Relaxed structures from a DFT study of CCHC adsorbed on Rh(111) precovered with 13.9 O per nm²

They can include metastable forms and reference structures, such as a clean host or a free molecule. Learned potentials proposed many of the starting structures, and made any amorphous part.

A slab (C3HO14Rh64), relaxed in rev-vdW-DF2 with the first 32 atoms held:
82
Lattice="10.7803 0 0 -5.3901 9.336 0 0 0 22.5" pbc="T T F"
Rh 0 1.556 6
Rh 2.695 1.556 6
Rh 5.39 1.556 6
Rh 8.085 1.556 6
Rh -1.347 3.89 6
Rh 1.347 3.89 6
Rh 4.043 3.89 6
Rh 6.738 3.89 6
Rh -2.695 6.224 6
Rh 0 6.224 6
Rh 2.695 6.224 6
Rh 5.39 6.224 6
Rh -4.043 8.558 6
Rh -1.348 8.558 6
Rh 1.348 8.558 6
Rh 4.043 8.558 6
Rh 1.347 0.778 8.2
Rh 4.043 0.778 8.2
Rh 6.738 0.778 8.2
Rh 9.433 0.778 8.2
Rh 0 3.112 8.2
Rh 2.695 3.112 8.2
Rh 5.39 3.112 8.2
Rh 8.085 3.112 8.2
Rh -1.347 5.446 8.2
Rh 1.347 5.446 8.2
Rh 4.043 5.446 8.2
Rh 6.738 5.446 8.2
Rh -2.695 7.78 8.2
Rh 0 7.78 8.2
Rh 2.695 7.78 8.2
Rh 5.39 7.78 8.2
Rh 6.719 6.993 10.249
Rh -0.009 4.692 10.341
Rh 5.412 4.665 10.34
Rh -0.003 0.008 10.426
Rh -1.344 2.334 10.384
Rh 1.351 2.318 10.373
Rh 4.05 2.307 10.361
Rh 6.739 2.335 10.387
Rh -2.688 4.66 10.406
Rh 2.699 4.673 10.354
Rh -1.37 7.01 10.395
Rh 1.339 7.005 10.363
Rh 4.039 7.01 10.375
Rh -2.707 9.33 10.429
Rh -0.007 9.329 10.384
Rh 2.699 9.335 10.384
O 6.602 6.93 12.174
Rh 1.374 3.937 12.538
Rh 4.01 3.953 12.5
Rh 0.066 6.207 12.591
Rh 2.691 6.167 12.596
Rh 0.023 1.606 12.737
Rh 5.367 1.555 12.667
Rh 8.08 1.562 12.65
Rh -1.286 3.932 12.671
Rh 1.342 8.531 12.651
Rh 6.707 3.967 12.772
Rh 4.035 8.505 12.825
Rh -1.4 8.561 12.769
Rh 2.696 1.69 12.953
Rh -2.575 6.156 13.027
Rh -4.082 8.694 13.038
Rh 5.154 6.113 13.445
O 6.744 0.77 13.829
O 5.307 3.129 13.809
O 8.124 3.119 13.818
O 0.036 7.708 13.839
O 9.402 0.826 13.865
O 0.094 3.219 13.863
O 2.606 7.664 13.876
O 4.108 0.79 13.957
C 2.696 3.387 13.952
O -1.089 5.393 13.969
O 1.299 0.961 14.086
O -2.646 7.823 14.067
C 3.691 5.199 14.207
O 6.809 5.324 14.184
O 5.292 7.906 14.207
C 2.962 4.289 14.99
H 2.718 4.283 16.052

A slab (C3HO14Rh64), relaxed in rev-vdW-DF2 with the first 32 atoms held:
82
Lattice="10.7803 0 0 -5.3901 9.336 0 0 0 22.5" pbc="T T F"
Rh 0 1.556 6
Rh 2.695 1.556 6
Rh 5.39 1.556 6
Rh 8.085 1.556 6
Rh -1.347 3.89 6
Rh 1.347 3.89 6
Rh 4.043 3.89 6
Rh 6.738 3.89 6
Rh -2.695 6.224 6
Rh 0 6.224 6
Rh 2.695 6.224 6
Rh 5.39 6.224 6
Rh -4.043 8.558 6
Rh -1.348 8.558 6
Rh 1.348 8.558 6
Rh 4.043 8.558 6
Rh 1.347 0.778 8.2
Rh 4.043 0.778 8.2
Rh 6.738 0.778 8.2
Rh 9.433 0.778 8.2
Rh 0 3.112 8.2
Rh 2.695 3.112 8.2
Rh 5.39 3.112 8.2
Rh 8.085 3.112 8.2
Rh -1.347 5.446 8.2
Rh 1.347 5.446 8.2
Rh 4.043 5.446 8.2
Rh 6.738 5.446 8.2
Rh -2.695 7.78 8.2
Rh 0 7.78 8.2
Rh 2.695 7.78 8.2
Rh 5.39 7.78 8.2
Rh 6.716 6.982 10.243
Rh 5.412 4.649 10.346
Rh 10.771 0.009 10.397
Rh 1.357 2.332 10.392
Rh 4.05 2.341 10.393
Rh 6.729 2.332 10.384
Rh 9.432 2.331 10.385
Rh -2.686 4.656 10.387
Rh -0.01 4.678 10.367
Rh 2.692 4.682 10.379
Rh -1.361 6.99 10.424
Rh 1.335 7.003 10.375
Rh 4.026 7 10.362
Rh -2.703 9.311 10.386
Rh -0.014 9.319 10.374
Rh 2.692 9.329 10.379
O 6.397 6.796 12.113
Rh 5.379 1.604 12.596
Rh 6.636 3.871 12.591
Rh 4.124 3.987 12.581
Rh 2.809 6.251 12.58
Rh 0.012 1.582 12.707
Rh 2.721 1.623 12.697
Rh 8.073 1.556 12.686
Rh -1.341 3.903 12.73
Rh 1.428 3.902 12.673
Rh 4.025 8.524 12.672
Rh 1.318 8.566 12.708
Rh 0.009 6.206 12.75
Rh -1.426 8.546 12.757
Rh -4.149 8.586 12.896
Rh -2.781 6.08 12.984
O 9.425 0.781 13.847
O 7.994 3.121 13.824
O 6.681 0.85 13.858
O 1.374 0.881 13.931
O 4.092 0.852 13.875
O 0.055 3.136 13.883
C 2.845 3.178 13.906
O 1.471 5.467 13.853
O 2.709 7.714 13.87
O -0.017 7.792 13.883
O -1.279 5.392 13.984
O -2.739 7.78 14
O 6.614 5.196 14.105
O 5.269 7.809 14.098
Rh 4.829 5.923 14.306
C 4.014 4.343 14.859
C 3.115 3.432 15.268
H 2.664 3.118 16.208

A slab (O14Rh64), relaxed in rev-vdW-DF2 with the first 32 atoms held:
78
Lattice="10.7803 0 0 -5.3901 9.336 0 0 0 22.5" pbc="T T F"
Rh 0 1.556 6
Rh 2.695 1.556 6
Rh 5.39 1.556 6
Rh 8.085 1.556 6
Rh -1.347 3.89 6
Rh 1.347 3.89 6
Rh 4.043 3.89 6
Rh 6.738 3.89 6
Rh -2.695 6.224 6
Rh 0 6.224 6
Rh 2.695 6.224 6
Rh 5.39 6.224 6
Rh -4.043 8.558 6
Rh -1.348 8.558 6
Rh 1.348 8.558 6
Rh 4.043 8.558 6
Rh 1.347 0.778 8.2
Rh 4.043 0.778 8.2
Rh 6.738 0.778 8.2
Rh 9.433 0.778 8.2
Rh 0 3.112 8.2
Rh 2.695 3.112 8.2
Rh 5.39 3.112 8.2
Rh 8.085 3.112 8.2
Rh -1.347 5.446 8.2
Rh 1.347 5.446 8.2
Rh 4.043 5.446 8.2
Rh 6.738 5.446 8.2
Rh -2.695 7.78 8.2
Rh 0 7.78 8.2
Rh 2.695 7.78 8.2
Rh 5.39 7.78 8.2
Rh -4.029 7.011 10.224
Rh 2.701 4.668 10.337
Rh 10.77 0.011 10.411
Rh -1.345 2.333 10.395
Rh 1.355 2.317 10.361
Rh 4.04 2.319 10.372
Rh 6.741 2.335 10.388
Rh -0.01 4.68 10.361
Rh 5.395 4.67 10.379
Rh 8.091 4.654 10.413
Rh -1.356 7.004 10.396
Rh 1.335 7.004 10.372
Rh 4.045 7.003 10.376
Rh -2.7 9.325 10.397
Rh 0 9.333 10.392
Rh 2.698 9.333 10.386
O -4.026 7.023 12.138
Rh 1.406 3.93 12.522
Rh 3.905 3.914 12.547
Rh 2.67 1.607 12.633
Rh 2.643 6.101 12.552
Rh 0.03 6.187 12.631
Rh 0.039 1.599 12.728
Rh 5.347 1.582 12.684
Rh 8.076 1.558 12.67
Rh -1.297 3.909 12.724
Rh 1.344 8.521 12.683
Rh 6.691 3.925 12.767
Rh 4.043 8.508 12.764
Rh -1.371 8.551 12.837
Rh 5.171 6.102 12.855
Rh -2.565 6.14 13.119
Rh -4.059 8.722 13.13
O 6.723 0.777 13.846
O 5.175 3.201 13.834
O 2.658 7.558 13.834
O 9.419 0.796 13.868
O 3.99 0.885 13.882
O 8.091 3.099 13.87
O 0.202 3.236 13.858
O 0.062 7.691 13.88
O 1.387 1.057 14.044
O -1.093 5.35 14.036
O 6.613 5.375 14.047
O 5.255 7.716 14.05
O -2.627 7.823 14.133
